Hexagonal Ni3In2Bi from first principles

Ni3In2Bi was derived from Ni3In2Sn (P6/mmm; itself a constructed crystal) by replacing Sn by Bi.

Method
r2SCAN: meta-GGA DFT (our DFT code), gave the structure
HSE06: hybrid DFT (our DFT code), relaxed for itself
PBEsol: plane-wave DFT (our DFT code), relaxed for itself
SevenNet-0: machine-learned potential, relaxed for itself

Computing times, on virtual CPUs of a shared Intel Xeon server
Method | k-points | One run
r2SCAN (our DFT code) | 8×8×8 | 57 s on 1 CPU
r2SCAN (VASP) | 8×8×8 | not given
PBEsol (our DFT code) | 8×8×8 | 40 s on 1 CPU
SCAN+rVV10 (VASP) | 8×8×8 | not given
r2SCAN+rVV10 (our DFT code) | 8×8×8 | 32 s on 1 CPU
HSE06 (our DFT code) | 7×7×7 | 55 s on 6 CPUs
HISS (our DFT code) | 7×7×7 | 53 s on 6 CPUs
SevenNet-0 | n/a | under 1 s on 1 CPU
PBEsol+DMFT (w2dynamics) | 10×10×10 | not given
One run is the wall time to compute the 6-atom cell from scratch, at fixed geometry with those k-points, plus any analysis of its bands, orbitals and charges, which differs between methods. DMFT's k-points and times are for primitive cells, which can have fewer atoms, and one run covers its bands and all the iterations of its loop.

A machine-learned potential finds that this structure, once disturbed, distorts and gains at least 19 meV per atom. The properties listed below are for a state with no moment on Ni. HSE06 tends to make a metal's bands too wide and its moments too large, so a GGA is often nearer to measurement. The density of states is a broadened average over interpolated bands, and can be 20% or more from the value at the Fermi level itself.

Structure
The crystal is hexagonal (P6/mmm). Its primitive cell in POSCAR format:
Ni3In2Bi
1.0
5.3001 0 0
-2.65 4.59 0
0 0 4.3481
Ni In Bi
3 2 1
Direct
0.5 0 0
0.5 0.5 0
0 0.5 0
0.3333 0.6667 0.5
0.6667 0.3333 0.5
0 0 0

Stability
At 0 K, r2SCAN finds no imaginary vibration at the zone centre, though local-orbital PBEsol in the program SIESTA finds a vibration that is very soft or unstable.

Properties
Property | r2SCAN | HSE06 | PBEsol | SevenNet-0
Formation energy (eV/atom) | −0.073 | −0.123 | −0.104 | −0.120
Volume per atom (Å³) | 17.63 | 17.53 | 17.33 | 18.14
Bulk modulus (GPa) | n/a | 111 | 116 | 108
Density of states at E_F (states/eV per atom) | 0.66 | 0.42 | 0.68 | n/a
Shear modulus (GPa) | n/a | n/a | 44 | 27
Debye temperature from elasticity (K) | n/a | n/a | 273 | 217
Highest phonon at Γ (cm⁻¹) | 228 | 230 | 235 | 217

It has no band gap in r2SCAN, and the states at the Fermi level are mainly Ni d. It has none in HSE06 or HISS either. Dynamical mean-field theory (PBEsol+DMFT in w2dynamics; U = 8.5 eV and J = 0.93 eV on Ni d) describes the paramagnet at 600 K. Such results depend on U and J. The paramagnet is a Fermi liquid. It has a mass enhancement of 1.3 and no large unscreened d moment.